Relaxed surfaces of SrAlGeH (P3m1)

Miller indices refer to the conventional cell with roughly a = 4.2 Å, c = 5.0 Å. A slab's termination, or an adsorbate's site, needn't be the most stable one. Unless it was free, the lattice is the bulk crystal's, which may come from another functional.

A (0001) slab (3 Al, 3 Ge, 3 H and 3 Sr atoms), relaxed in r2SCAN with the first 4 atoms held:
12
Lattice="4.2396 0 0 -2.1198 3.6716 0 0 0 28.6325" pbc="T T F"
H 2.12 1.224 12.687
Sr 0 0 13.24
Ge 0 2.448 15.435
Al 2.12 1.224 15.945
H 2.12 1.224 7.427
Sr 0 0 8.281
Ge 0 2.448 10.412
Al 2.12 1.224 10.968
H 2.12 1.224 17.659
Sr 0 0 18.249
Ge 0 2.448 20.472
Al 2.12 1.224 20.839

A (11-20) slab (7 Al, 7 Ge, 7 H and 7 Sr atoms), relaxed in r2SCAN:
28
Lattice="4.9875 0 0 0 7.3432 0 0 0 28.1188" pbc="T T F"
H 3.369 5.366 6.579
Ge 2.447 1.388 7.527
Sr 4.965 3.467 7.599
Al 2.757 6.36 7.754
Ge 2.343 4.943 9.732
Al 2.739 2.432 9.773
H 4.51 2.514 9.805
Sr 0.161 0.125 9.856
Sr 0.095 3.721 11.919
Al 2.769 6.177 11.911
H 4.507 6.158 11.883
Ge 2.308 1.293 11.956
Sr 0.079 0.051 14.059
Al 2.801 2.517 14.059
H 4.533 2.519 14.059
Ge 2.289 4.963 14.059
Ge 2.308 1.293 16.163
Sr 0.095 3.721 16.2
Al 2.769 6.177 16.208
H 4.507 6.158 16.236
Sr 0.161 0.125 18.263
Al 2.739 2.432 18.346
H 4.51 2.514 18.313
Ge 2.343 4.943 18.387
Al 2.757 6.36 20.365
Sr 4.965 3.467 20.52
Ge 2.447 1.388 20.592
H 3.369 5.366 21.54

A (0001) slab (6 Al, 6 Ge, 6 H and 6 Sr atoms), relaxed in r2SCAN with the first 12 atoms held:
24
Lattice="4.2396 0 0 0 7.3432 0 0 0 30.3625" pbc="T T F"
H 2.12 1.224 12.135
H 0 4.895 12.135
Sr 0 0 12.687
Sr 2.12 3.672 12.687
Ge 0 2.448 14.883
Ge 2.12 6.119 14.883
Al 2.12 1.224 15.393
Al 0 4.895 15.393
H 2.12 1.224 17.123
H 0 4.895 17.123
Sr 0 0 17.675
Sr 2.12 3.672 17.675
Sr 0 0.014 8.124
Ge 0 2.463 9.817
Ge 2.12 6.113 9.867
Al 2.12 1.288 10.432
Al 0 4.843 10.379
Ge 2.12 6.109 19.789
Ge 0 2.446 19.879
Al 0 4.966 20.331
Al 2.12 1.116 20.594
Sr 2.12 3.699 22.212
H 0 4.835 22.158
H 2.12 1.327 22.286

A (01-12) slab (7 Al, 7 Ge, 7 H and 7 Sr atoms), relaxed in r2SCAN with the first 12 atoms held:
28
Lattice="4.2396 0 0 0 8.8768 0 0 0 29.2086" pbc="T T F"
H 0 1.723 11.826
Sr 2.12 3.046 12.057
Ge 2.12 8.329 12.991
Al 0 0.751 13.257
H 2.12 4.76 13.889
Sr 0 6.083 14.12
Ge 0 2.489 15.054
Al 2.12 3.788 15.32
H 0 7.798 15.952
Sr 2.12 0.244 16.183
Ge 2.12 5.527 17.117
Al 0 6.826 17.383
H 0 4.525 7.737
Sr 2.12 5.444 8.263
Ge 2.12 2.09 8.87
Al 0 3.313 9.091
H 2.12 7.494 9.673
Sr 0 0.056 10.056
Ge 0 5.265 10.889
Al 2.12 6.593 11.21
H 2.12 1.868 18.034
Sr 0 3.221 18.145
Ge 0 8.514 19.282
Al 2.12 0.951 19.524
Sr 2.12 6.363 20.283
Ge 2.12 3.033 20.905
Al 0 3.897 21.58
H 0 5.557 21.812

A (01-11) slab (5 Al, 5 Ge, 5 H and 5 Sr atoms), relaxed in r2SCAN with the first 6 atoms held:
20
Lattice="4.2396 0 0 -2.1198 6.1932 0 0 0 28.2529" pbc="T T F"
Al 2.12 5.819 11.682
H 2.12 3.195 13.614
Ge 0 0.666 13.956
Sr 0 4.366 14.272
Al 2.12 1.802 14.639
H 0 5.372 16.57
H 0 5.09 7.704
Ge 2.12 2.418 8.113
Sr 2.12 6.19 8.376
Al 0 3.636 8.576
H 0 1.024 10.678
Ge 0 4.686 10.991
Sr 2.12 2.214 11.3
Ge 2.12 2.856 16.925
Sr 0 0.364 17.156
Al 0 3.985 17.605
H 0 1.346 19.574
Ge 0 4.958 19.979
Sr 2.12 2.471 20.12
Al 2.12 6.073 20.511
